Relaxed structures from a DFT study of an O vacancy holding one H in amorphous InGaZnO4 of low density (5.24 g/cm³)

They can include metastable forms and reference structures, such as a clean host or a free molecule. Learned potentials proposed many of the starting structures, and made any amorphous part.

A periodic cell (Ga24HIn24O95Zn24, charge -1), relaxed in r2SCAN:
168
Lattice="13.4749 0 0 0 13.4749 0 0 0 13.4749" pbc="T T T"
In 7.158 5.413 0.179
O 9.39 12.284 0.211
Zn 11.913 5.933 0.327
O 2.769 5.563 0.353
O 10.902 1.339 0.469
O 5.563 7.204 0.523
O 1.188 8.768 0.488
O 13.376 0.079 0.712
O 11.682 4.02 0.699
O 10.333 6.847 0.726
Zn 10.472 8.73 0.926
O 2.851 0.467 1.044
In 1.247 6.832 1.198
In 9.745 2.931 1.441
O 8.737 9.478 1.379
Zn 0.243 10.087 1.466
Ga 1.306 13.063 1.745
O 1.236 3.971 1.791
Zn 8.862 12.971 1.939
Zn 11.929 0.668 1.974
O 11.969 9.433 2.048
O 7.831 5.449 2.071
O 12.892 6.367 2.211
Zn 4.731 7.044 2.235
O 1.47 11.321 2.204
Zn 9.65 5.942 2.324
O 7.22 11.82 2.321
O 8.953 1.285 2.479
In 12.764 4.064 2.574
O 4.966 5.112 2.559
O 2.698 6.862 2.692
Ga 3.355 0.975 2.836
In 2.982 4.564 2.873
Ga 8.3 10.377 2.872
O 10.407 4.175 3
O 12.552 12.716 3.27
O 1.75 0.259 3.42
O 12.162 2.011 3.352
O 9.64 11.615 3.405
O 3.56 2.636 3.518
In 11.86 7.758 3.527
O 4.897 0.264 3.552
In 6.673 4.796 3.635
In 11.675 10.925 3.619
Ga 6.162 12.435 3.667
O 10.003 6.944 3.901
O 6.688 2.834 4.054
O 4.769 7.723 4.059
Zn 8.176 1.681 4.172
In 1.335 11.818 4.344
O 7.95 9.39 4.408
O 0.197 10.072 4.423
O 5.474 10.897 4.407
Zn 5.077 2.067 4.628
Ga 2.956 7.281 4.573
O 13.067 4.276 4.659
O 11.016 9.375 4.693
O 2.659 5.386 4.844
In 10.987 3.325 4.868
O 7.432 13.252 4.918
In 12.468 0.513 4.981
O 7.652 5.745 5.207
In 6.078 8.806 5.182
O 12.996 7.325 5.261
Ga 0.894 8.624 5.349
Zn 9.181 12.239 5.272
O 9.327 2.332 5.535
Ga 9.427 6.265 5.569
Ga 9.441 9.305 5.572
O 2.867 11.876 5.79
O 10.751 13.14 5.84
Ga 12.632 5.65 5.876
Ga 4.526 11.235 5.93
O 10.842 5.159 5.957
O 0.415 12.847 5.983
O 12.172 2.107 6.296
Zn 0.339 3.127 6.293
Ga 3.113 4.64 6.426
H 3.721 7.1 6.363
O 5.398 1.459 6.499
O 4.943 4.367 6.543
Ga 6.702 0.167 6.614
O 9.595 7.823 6.573
O 4.604 9.54 6.602
O 9.225 10.789 6.647
O 2.271 2.955 6.697
O 6.741 7.817 7.01
O 5.759 12.109 7.015
In 10.056 1.184 7.085
In 6.674 5.606 7.09
Zn 3.003 8.398 7.09
O 1.145 9.085 7.223
O 13.448 4.812 7.264
In 1.855 12.643 7.462
Ga 5.518 2.917 7.622
O 8.127 0.376 7.72
O 7.196 3.513 7.796
O 8.713 5.707 7.834
O 2.612 5.495 8.002
Zn 8.584 7.614 8.182
Zn 5.527 8.66 8.22
Zn 10.066 10.931 8.318
Ga 2.607 2.397 8.454
O 10.116 2.815 8.517
Ga 8.756 4.058 8.63
O 3.553 11.693 8.733
Ga 0.969 5.007 8.773
Ga 5.37 11.738 8.789
O 2.221 0.663 8.857
O 3.693 8.283 8.916
In 0.197 9.756 8.894
O 10.372 0.085 9.043
O 4.332 2.82 9.051
O 5.94 5.978 9.07
O 0.72 11.795 9.14
O 11.732 10.639 9.302
In 3.945 6.286 9.385
O 6.037 10.115 9.383
O 1.388 3.34 9.462
Zn 12.332 12.72 9.451
Ga 8.352 13.19 9.474
O 12.709 1.151 9.601
Ga 11.007 1.771 9.74
O 0.241 6.323 9.731
O 6.419 12.925 9.684
O 8.684 8.549 9.803
O 8.825 11.404 9.752
Ga 7.671 10.051 10.218
O 8.343 4.334 10.396
In 2.538 12.411 10.399
Zn 0.626 1.952 10.59
Zn 6.995 5.756 10.666
Zn 3.718 9.117 10.688
O 13.463 8.937 10.907
O 3.291 5.169 10.975
Zn 5.721 0.494 11.057
O 8.425 0.59 11.146
In 4.562 3.493 11.181
Ga 0.669 7 11.295
O 5.031 7.869 11.294
O 2.625 10.526 11.381
O 6.154 2.238 11.482
O 10.532 2.201 11.456
In 11.837 10.321 11.463
In 8.207 2.691 11.61
O 11.816 12.548 11.573
O 4.007 13.379 11.626
O 2.278 7.809 11.695
Zn 9.14 8.056 11.678
O 1.35 0.134 11.767
O 7.46 9.813 12.042
O 7.821 6.805 12.149
O 0.206 2.843 12.216
O 5.752 4.998 12.157
Ga 1.392 9.497 12.277
In 10.114 0.173 12.353
O 10.361 9.337 12.442
O 3.088 2.66 12.459
In 4.087 6.47 12.538
Zn 6.421 8.284 12.599
Ga 13.395 12.732 12.573
Ga 2.91 0.871 12.721
Zn 11.91 2.707 12.797
O 0.14 6.089 12.831
O 0.038 10.882 12.796
In 1.557 4.036 13.127
Zn 8.651 10.621 13.274
O 8.385 3.576 13.465

A periodic cell (Ga24HIn24O95Zn24, charge -1), relaxed in HSE06:
168
Lattice="13.4749 0 0 0 13.4749 0 0 0 13.4749" pbc="T T T"
In 7.191 5.418 0.161
O 9.35 12.309 0.182
O 2.75 5.571 0.306
Zn 11.911 5.925 0.333
O 10.935 1.326 0.474
O 5.559 7.185 0.522
O 1.221 8.76 0.47
O 13.409 0.021 0.73
O 11.702 4.011 0.714
O 10.339 6.848 0.733
Zn 10.474 8.732 0.914
O 2.874 0.438 1.044
In 1.246 6.827 1.176
In 9.767 2.899 1.437
O 8.751 9.499 1.377
Zn 0.262 10.066 1.445
Ga 1.35 13.016 1.747
O 1.257 3.967 1.81
Zn 8.837 12.964 1.926
Zn 11.984 0.665 1.981
O 11.989 9.423 2.049
O 7.807 5.465 2.057
O 12.905 6.362 2.207
Zn 4.717 7.038 2.236
O 1.465 11.289 2.246
Zn 9.64 5.917 2.308
O 7.212 11.808 2.336
O 8.939 1.281 2.457
In 12.777 4.06 2.573
O 4.946 5.121 2.624
O 2.675 6.837 2.681
Ga 3.366 0.966 2.833
In 2.976 4.561 2.921
Ga 8.303 10.376 2.876
O 10.392 4.148 2.988
O 12.539 12.706 3.311
O 1.775 0.231 3.411
O 12.179 2.013 3.354
O 9.644 11.61 3.404
O 4.912 0.267 3.539
O 3.558 2.625 3.511
In 11.853 7.74 3.506
In 6.682 4.792 3.624
In 11.68 10.907 3.61
Ga 6.163 12.433 3.679
O 10.008 6.924 3.876
O 6.691 2.841 4.04
O 4.727 7.778 4.04
Zn 8.179 1.687 4.156
O 7.927 9.388 4.402
O 5.461 10.915 4.431
In 1.316 11.832 4.373
O 0.17 10.107 4.49
Zn 5.088 2.063 4.611
O 13.052 4.294 4.643
Ga 2.928 7.299 4.552
O 10.983 9.356 4.64
In 10.992 3.326 4.855
O 2.649 5.401 4.859
O 7.43 13.252 4.926
In 12.443 0.511 5.001
O 7.656 5.715 5.207
O 12.971 7.33 5.246
In 6.047 8.82 5.172
Zn 9.194 12.237 5.269
Ga 0.865 8.631 5.365
O 9.345 2.322 5.514
Ga 9.424 6.26 5.533
Ga 9.43 9.293 5.551
O 2.847 11.871 5.817
O 10.829 5.155 5.94
Ga 12.611 5.658 5.865
O 10.739 13.159 5.876
Ga 4.511 11.246 5.951
O 0.431 12.904 5.99
O 12.173 2.123 6.278
Zn 0.338 3.146 6.282
Ga 3.109 4.677 6.445
H 3.714 7.099 6.355
O 5.414 1.485 6.495
O 9.587 7.809 6.543
Ga 6.7 0.179 6.615
O 4.936 4.405 6.58
O 4.595 9.55 6.604
O 9.25 10.772 6.628
O 2.275 2.986 6.71
O 6.731 7.817 6.973
O 5.737 12.14 7.024
In 10.033 1.205 7.09
In 6.688 5.618 7.091
Zn 2.991 8.405 7.106
O 13.444 4.832 7.245
O 1.112 9.054 7.25
In 1.855 12.678 7.47
Ga 5.515 2.937 7.623
O 8.117 0.389 7.729
O 7.19 3.53 7.802
O 8.706 5.71 7.866
O 2.59 5.52 8.019
Zn 8.602 7.614 8.166
Zn 5.534 8.663 8.205
Zn 10.06 10.931 8.313
Ga 2.612 2.415 8.458
O 10.108 2.821 8.521
Ga 8.747 4.059 8.643
O 3.564 11.722 8.749
Ga 0.943 5.016 8.766
Ga 5.378 11.751 8.798
O 2.229 0.681 8.857
O 3.715 8.261 8.915
In 0.184 9.787 8.887
O 10.368 0.105 9.042
O 4.338 2.827 9.057
O 5.956 6.013 9.066
O 0.726 11.807 9.125
O 11.736 10.656 9.303
In 3.963 6.269 9.369
O 6.058 10.125 9.355
O 1.385 3.356 9.451
Zn 12.328 12.739 9.458
Ga 8.356 13.203 9.48
O 12.697 1.167 9.622
Ga 10.996 1.78 9.746
O 8.823 11.416 9.737
O 6.431 12.921 9.707
O 0.166 6.267 9.761
O 8.703 8.574 9.776
Ga 7.677 10.062 10.205
O 8.33 4.303 10.408
In 2.541 12.401 10.405
Zn 0.615 1.988 10.585
Zn 6.998 5.744 10.665
Zn 3.694 9.087 10.684
O 13.449 8.949 10.874
O 3.354 5.155 10.962
Zn 5.731 0.462 11.101
O 8.452 0.606 11.148
In 4.581 3.474 11.199
Ga 0.64 6.988 11.287
O 5.016 7.869 11.322
O 2.613 10.516 11.367
O 6.155 2.215 11.513
O 10.545 2.202 11.467
In 11.842 10.319 11.453
In 8.198 2.682 11.633
O 2.247 7.798 11.649
Zn 9.14 8.072 11.645
O 11.822 12.542 11.589
O 4.008 13.351 11.638
O 1.361 0.106 11.778
O 7.472 9.803 12.023
O 7.829 6.811 12.141
O 0.235 2.838 12.242
O 5.777 4.976 12.17
Ga 1.386 9.478 12.252
In 10.132 0.182 12.359
O 10.373 9.344 12.427
O 3.108 2.636 12.472
In 4.111 6.444 12.533
Zn 6.418 8.28 12.601
Ga 13.406 12.71 12.577
Ga 2.917 0.848 12.724
Zn 11.923 2.719 12.796
O 0.12 6.122 12.836
O 0.033 10.86 12.784
In 1.589 3.995 13.167
Zn 8.645 10.625 13.27
O 8.414 3.574 13.472

A periodic cell (Ga24HIn24O95Zn24, charge +1), relaxed in r2SCAN:
168
Lattice="13.4749 0 0 0 13.4749 0 0 0 13.4749" pbc="T T T"
O 8.361 3.527 0.156
In 7.047 5.2 0.242
O 2.855 5.392 0.301
Zn 12.08 5.863 0.308
O 9.407 12.155 0.268
O 5.314 7.454 0.424
O 10.914 1.287 0.473
O 11.669 4.025 0.716
O 1.219 8.711 0.659
O 13.293 0.032 0.912
Zn 10.481 8.903 0.934
O 2.841 0.49 1.13
In 1.53 6.763 1.199
O 10.828 7.022 1.15
O 8.725 9.475 1.442
O 1.462 3.557 1.478
In 9.88 2.882 1.562
Zn 0.315 10.105 1.604
Zn 8.847 12.892 1.947
Ga 1.302 13.154 1.875
O 5.506 4.823 1.995
O 7.643 6.205 1.989
Zn 11.791 0.643 2.135
In 3.45 4.333 2.143
O 13.236 6.117 2.082
Zn 5.684 6.89 2.182
O 11.987 9.486 2.192
Zn 9.513 6.196 2.328
O 1.445 11.411 2.345
In 13.149 3.916 2.4
O 9.063 1.154 2.536
O 7.281 11.761 2.454
O 2.776 6.232 2.826
Ga 3.416 0.964 2.891
O 11.738 2.425 2.961
Ga 8.367 10.319 2.991
O 9.465 4.288 3.083
In 12.017 7.499 3.066
O 3.692 2.69 3.4
In 7.286 4.641 3.454
O 4.937 0.237 3.622
O 1.796 0.324 3.555
O 9.702 11.506 3.62
O 12.365 12.909 3.585
In 11.722 10.937 3.754
Ga 6.17 12.378 3.761
O 10.148 7.196 3.881
O 5.186 7.5 3.902
H 2.591 8.823 3.978
O 6.783 2.825 4.122
Ga 3.312 7.451 4.099
Zn 8.184 1.559 4.17
O 0.207 10.186 4.412
O 13.156 4.36 4.454
O 8.138 9.346 4.549
O 5.55 10.799 4.492
In 1.413 11.875 4.475
Zn 5.121 2.158 4.629
In 10.987 3.341 4.737
O 12.994 7.391 4.972
O 7.399 13.216 5.038
O 7.778 5.812 5.147
In 6.224 8.719 5.185
Zn 9.117 12.185 5.438
In 12.335 0.291 5.508
O 9.442 2.204 5.459
Ga 9.529 6.367 5.462
O 11.357 9.765 5.485
Ga 12.682 5.719 5.662
O 2.936 6.657 5.741
Ga 13.099 9.072 5.738
O 10.907 5.185 5.761
Ga 9.563 9.389 5.835
O 2.909 11.875 5.914
O 12.381 2.23 6.028
Ga 4.482 11.026 5.962
Zn 0.491 3.28 6.058
O 0.415 12.652 6.22
O 4.412 9.247 6.413
O 10.595 13.056 6.351
O 5.295 1.5 6.491
O 4.983 4.481 6.495
Ga 3.205 4.992 6.514
O 2.386 3.269 6.568
O 9.685 7.79 6.64
Ga 6.501 0.12 6.664
O 9.052 10.81 6.864
O 0.129 5.017 7.039
In 6.772 5.596 7.031
O 6.726 7.798 7.053
Zn 2.653 8.097 7.067
O 5.629 12.015 7.079
In 9.626 1.223 7.222
O 0.732 8.985 7.237
Ga 5.509 2.99 7.583
In 1.941 12.675 7.632
O 7.244 3.454 7.704
O 7.817 0.396 7.891
O 8.739 5.673 7.905
O 2.664 5.661 8.148
Zn 5.365 8.677 8.108
Zn 8.612 7.565 8.22
Ga 2.577 2.576 8.332
Zn 10.066 11.34 8.401
O 10.074 2.805 8.548
Ga 8.699 4.043 8.712
Ga 0.931 5.177 8.669
O 2.071 0.883 8.838
O 3.521 8.283 8.816
Ga 5.314 11.723 8.883
O 3.499 11.771 8.892
O 4.296 2.921 8.986
In 0.151 9.751 9.045
O 5.984 5.806 9.063
O 10.081 0.07 9.178
O 1.27 3.475 9.282
O 0.799 11.748 9.307
O 5.94 10.047 9.354
O 11.735 10.742 9.413
O 12.573 1.057 9.508
In 4.068 6.341 9.508
O 0.2 6.5 9.629
Zn 12.466 12.653 9.622
Ga 8.181 13.165 9.663
Ga 10.888 1.686 9.776
O 8.579 8.472 9.842
O 8.732 11.387 9.858
O 6.307 12.838 9.889
Ga 7.597 9.999 10.181
Zn 0.549 1.988 10.296
O 8.306 4.254 10.478
Zn 3.655 9.065 10.641
In 2.528 12.302 10.639
Zn 7.018 5.737 10.698
O 3.212 5.145 11.002
O 13.455 8.936 11.025
In 4.54 3.483 11.121
O 4.994 7.748 11.091
Ga 0.685 6.992 11.249
Zn 5.695 0.459 11.278
O 8.273 0.521 11.377
O 10.447 2.138 11.49
O 6.114 2.242 11.529
O 2.65 10.421 11.522
In 11.803 10.319 11.572
In 8.174 2.646 11.742
Zn 9.053 8.039 11.684
O 11.827 12.52 11.698
O 2.267 7.776 11.796
O 3.984 13.315 11.794
O 1.322 0.02 11.939
O 0.105 2.807 11.976
O 7.397 9.757 12.024
O 5.703 4.992 12.14
O 7.803 6.732 12.242
In 10.065 0.112 12.424
O 3.063 2.616 12.373
Ga 1.386 9.442 12.423
In 4.082 6.462 12.52
Zn 6.376 8.216 12.518
O 10.337 9.254 12.468
O 0.256 5.978 12.743
Ga 2.853 0.866 12.796
Zn 11.897 2.654 12.799
In 1.517 4.013 12.826
Ga 13.361 12.685 12.769
O 0.018 10.813 12.966
Zn 8.484 10.588 13.311

A periodic cell (Ga24HIn24O95Zn24, charge +1), relaxed in HSE06:
168
Lattice="13.4749 0 0 0 13.4749 0 0 0 13.4749" pbc="T T T"
O 8.36 3.514 0.145
In 7.057 5.179 0.238
O 9.344 12.19 0.237
O 2.846 5.378 0.291
Zn 12.073 5.866 0.3
O 5.271 7.474 0.416
O 10.922 1.286 0.476
O 11.663 4.03 0.712
O 1.234 8.684 0.655
Zn 10.494 8.917 0.932
O 13.3 13.456 0.942
O 2.834 0.478 1.139
O 10.833 7.035 1.146
In 1.528 6.742 1.194
O 1.449 3.578 1.493
O 8.746 9.504 1.452
In 9.879 2.879 1.556
Zn 0.349 10.073 1.623
Zn 8.775 12.93 1.903
Ga 1.317 13.121 1.894
O 5.502 4.825 1.99
O 7.634 6.195 1.969
In 3.454 4.341 2.145
O 13.232 6.128 2.078
Zn 11.812 0.653 2.151
Zn 5.678 6.891 2.161
O 12.005 9.488 2.213
Zn 9.509 6.197 2.307
In 13.132 3.933 2.392
O 1.457 11.39 2.382
O 9.04 1.171 2.518
O 7.277 11.764 2.47
O 2.782 6.234 2.81
Ga 3.414 0.961 2.89
O 11.728 2.447 2.951
Ga 8.381 10.335 3.004
O 9.449 4.289 3.05
In 12.011 7.502 3.057
O 3.691 2.689 3.376
In 7.297 4.647 3.444
O 4.942 0.244 3.609
O 1.811 0.302 3.565
O 9.715 11.492 3.646
O 12.352 12.91 3.62
In 11.73 10.938 3.767
Ga 6.169 12.386 3.774
O 10.151 7.186 3.862
O 5.186 7.528 3.881
H 2.586 8.825 3.961
O 6.783 2.842 4.101
Ga 3.317 7.453 4.083
Zn 8.189 1.582 4.167
O 13.156 4.372 4.434
O 0.203 10.205 4.447
O 5.548 10.816 4.507
In 1.418 11.874 4.506
Zn 5.13 2.157 4.606
O 8.129 9.353 4.551
In 11.007 3.324 4.744
O 12.977 7.396 4.961
O 7.394 13.226 5.048
O 7.789 5.792 5.145
In 6.215 8.727 5.176
Ga 9.533 6.365 5.436
Zn 9.127 12.19 5.445
In 12.345 0.275 5.543
O 9.458 2.204 5.456
O 11.355 9.755 5.479
Ga 12.673 5.722 5.642
O 10.905 5.177 5.73
O 2.942 6.668 5.728
Ga 13.09 9.066 5.742
Ga 9.561 9.39 5.831
O 2.905 11.866 5.941
O 12.418 2.222 5.985
Zn 0.511 3.301 6.025
Ga 4.483 11.034 5.973
O 0.429 12.657 6.245
O 4.424 9.258 6.415
O 10.591 13.087 6.367
O 5.307 1.528 6.483
O 4.992 4.517 6.517
Ga 3.215 5.018 6.516
O 2.403 3.304 6.556
O 9.686 7.784 6.617
Ga 6.492 0.135 6.667
O 9.077 10.81 6.864
O 0.123 5.03 7.016
In 6.792 5.609 7.033
O 6.729 7.796 7.022
Zn 2.662 8.096 7.072
O 5.607 12.044 7.091
In 9.597 1.233 7.22
O 0.704 8.978 7.255
Ga 5.51 3.012 7.58
O 7.242 3.47 7.708
In 1.955 12.682 7.654
O 7.803 0.409 7.895
O 8.745 5.671 7.923
O 2.653 5.695 8.14
Zn 5.387 8.678 8.103
Zn 8.65 7.561 8.219
Ga 2.588 2.595 8.311
Zn 10.064 11.373 8.411
O 10.063 2.796 8.546
Ga 0.919 5.194 8.642
Ga 8.697 4.042 8.717
O 2.066 0.913 8.783
O 3.55 8.263 8.81
Ga 5.319 11.731 8.893
O 3.507 11.799 8.928
O 4.3 2.939 8.983
In 0.132 9.766 9.041
O 6.002 5.839 9.056
O 10.061 0.073 9.172
O 1.277 3.499 9.249
O 5.962 10.059 9.338
O 0.819 11.738 9.323
O 11.744 10.754 9.431
O 12.558 1.06 9.521
In 4.084 6.32 9.498
O 0.155 6.461 9.641
Zn 12.507 12.658 9.662
Ga 8.172 13.173 9.668
Ga 10.868 1.675 9.773
O 8.6 8.483 9.833
O 8.72 11.398 9.854
O 6.306 12.847 9.897
Ga 7.607 9.998 10.176
Zn 0.509 2.059 10.256
O 8.293 4.227 10.48
Zn 3.633 9.015 10.644
Zn 7.015 5.721 10.706
In 2.539 12.253 10.684
O 3.253 5.131 10.99
O 13.451 8.933 11.005
In 4.535 3.462 11.139
O 4.984 7.716 11.094
Ga 0.666 6.971 11.241
Zn 5.692 0.433 11.311
O 8.286 0.534 11.375
O 10.448 2.129 11.486
O 6.098 2.225 11.546
O 2.658 10.384 11.544
In 11.81 10.308 11.57
In 8.153 2.635 11.745
Zn 9.049 8.042 11.678
O 11.829 12.505 11.725
O 2.245 7.75 11.776
O 3.982 13.289 11.824
O 0.108 2.811 11.977
O 7.404 9.737 12.016
O 1.336 13.435 11.975
O 5.709 4.97 12.157
O 7.801 6.726 12.247
In 10.074 0.123 12.426
O 3.05 2.596 12.379
Ga 1.378 9.411 12.421
In 4.088 6.434 12.519
Zn 6.363 8.2 12.511
O 10.353 9.253 12.464
O 0.253 5.967 12.74
Ga 2.847 0.846 12.807
Zn 11.885 2.667 12.787
Ga 13.362 12.651 12.795
In 1.509 3.986 12.856
O 0.014 10.781 12.964
Zn 8.459 10.589 13.32

A periodic cell (Ga24HIn24O95Zn24, charge +1), relaxed in r2SCAN:
168
Lattice="13.4749 0 0 0 13.4749 0 0 0 13.4749" pbc="T T T"
O 8.293 3.634 0.138
O 9.418 12.207 0.234
In 6.918 5.392 0.349
O 2.798 5.54 0.386
Zn 12.076 5.81 0.433
O 5.332 7.424 0.376
O 10.849 1.301 0.53
O 1.127 8.809 0.543
O 13.417 0.15 0.758
O 11.716 3.943 0.865
O 2.893 0.531 0.998
Zn 10.421 8.809 0.991
In 1.437 6.916 1.19
O 10.786 6.94 1.272
In 9.728 2.921 1.519
O 8.681 9.456 1.46
Zn 0.209 10.149 1.532
O 1.451 3.668 1.702
Ga 1.379 13.128 1.756
Zn 8.948 12.993 1.936
Zn 11.912 0.616 2.006
O 5.134 5.071 2.125
O 7.691 5.982 2.132
O 13.264 6.105 2.187
Zn 4.814 7.092 2.155
O 11.967 9.425 2.212
O 1.48 11.369 2.199
O 7.39 11.839 2.314
O 8.925 1.274 2.55
Zn 9.531 6.003 2.513
In 13.067 3.849 2.567
In 3.175 4.515 2.634
O 2.881 7.005 2.746
Ga 3.485 1.048 2.753
Ga 8.333 10.361 2.985
O 10.027 4.199 3.121
In 11.969 7.454 3.146
O 5.146 0.521 3.333
O 12.155 2.035 3.336
O 12.544 12.739 3.308
O 1.942 0.253 3.423
O 3.664 2.69 3.493
Ga 6.26 12.585 3.538
O 9.737 11.476 3.567
In 6.587 5.09 3.655
In 11.75 10.905 3.769
O 10.107 7.153 4.006
O 5.204 7.14 4.141
O 5.392 11.1 4.063
Zn 8.166 1.858 4.198
O 6.777 3.166 4.218
In 1.506 11.802 4.322
O 0.265 10.12 4.411
Zn 5.214 2.177 4.575
O 13.07 4.277 4.617
Ga 3.209 7.095 4.611
O 8.121 9.412 4.59
O 2.919 5.235 4.701
In 10.989 3.351 4.819
O 7.492 13.312 4.891
In 12.531 0.5 5.029
O 13.015 7.307 5.033
O 7.66 6.072 5.272
In 6.664 8.095 5.268
Zn 9.211 12.321 5.322
O 11.383 9.676 5.446
O 9.375 2.346 5.575
Ga 9.535 6.387 5.628
Ga 13.128 9.02 5.731
Ga 4.701 11.181 5.684
Ga 12.662 5.675 5.796
O 2.933 11.527 5.839
O 10.88 5.202 5.949
H 4.174 8.876 5.941
Ga 9.587 9.48 5.852
O 0.574 12.855 5.929
O 10.828 13.139 5.913
O 4.979 9.371 6.21
O 12.208 2.134 6.273
Zn 0.344 3.149 6.316
Ga 3.197 4.529 6.346
O 5.443 1.435 6.443
Ga 6.736 0.13 6.582
O 5.013 4.31 6.594
O 2.281 2.945 6.685
O 9.508 7.896 6.705
O 9.176 10.966 6.817
O 5.766 12.05 6.932
Zn 2.375 7.782 6.997
In 10.084 1.195 7.114
O 0.073 4.914 7.181
In 6.751 5.434 7.237
O 6.664 7.604 7.336
O 0.629 8.851 7.295
In 1.954 12.526 7.436
O 8.139 0.364 7.721
Ga 5.572 2.82 7.651
O 7.275 3.384 7.848
O 2.679 5.726 7.759
O 8.774 5.632 7.909
Zn 5.372 8.763 8.147
Zn 8.564 7.513 8.345
Ga 2.608 2.33 8.425
Zn 10.096 11.286 8.441
O 10.173 2.773 8.578
O 3.506 8.28 8.608
Ga 8.806 3.985 8.737
Ga 1.084 5.095 8.688
O 3.547 11.654 8.744
Ga 5.353 11.79 8.728
O 2.196 0.612 8.812
O 4.33 2.727 9.026
O 10.368 0.023 9.069
In 0.11 9.735 9.067
O 0.732 11.743 9.099
O 5.898 5.532 9.221
In 4.049 6.367 9.347
O 6.021 10.154 9.289
O 1.421 3.404 9.359
O 11.705 10.699 9.451
Zn 12.428 12.716 9.523
Ga 8.261 13.24 9.508
O 12.713 1.145 9.629
O 0.463 6.493 9.611
O 6.337 13.033 9.607
Ga 10.995 1.703 9.818
O 8.62 8.548 9.885
O 8.752 11.474 9.866
Ga 7.625 10.078 10.202
In 2.509 12.427 10.39
Zn 0.587 2.082 10.546
O 8.41 4.308 10.494
Zn 3.541 9.083 10.509
Zn 7.019 5.676 10.792
O 3.225 5.225 10.871
Zn 5.662 0.57 11.031
O 4.936 7.824 10.992
O 13.391 8.903 11.031
In 4.545 3.563 11.078
O 8.364 0.62 11.19
Ga 0.667 7.006 11.288
O 2.504 10.491 11.279
O 10.512 2.157 11.528
O 6.12 2.304 11.482
In 11.748 10.358 11.592
O 11.808 12.577 11.642
O 3.985 13.378 11.6
In 8.165 2.705 11.746
Zn 9.023 8.089 11.741
O 1.328 0.135 11.771
O 2.262 7.84 11.763
O 7.37 9.836 12.036
O 0.121 2.93 12.165
O 5.648 5.027 12.22
O 3.03 2.685 12.3
O 7.739 6.802 12.257
Ga 1.337 9.529 12.327
In 10.061 0.143 12.38
In 4.002 6.508 12.447
Zn 6.301 8.288 12.428
O 10.329 9.259 12.532
Ga 13.389 12.77 12.631
Ga 2.895 0.907 12.67
O 0.198 6.041 12.794
Zn 11.895 2.646 12.888
O 13.473 10.908 12.875
In 1.557 4.044 13.061
Zn 8.452 10.627 13.384
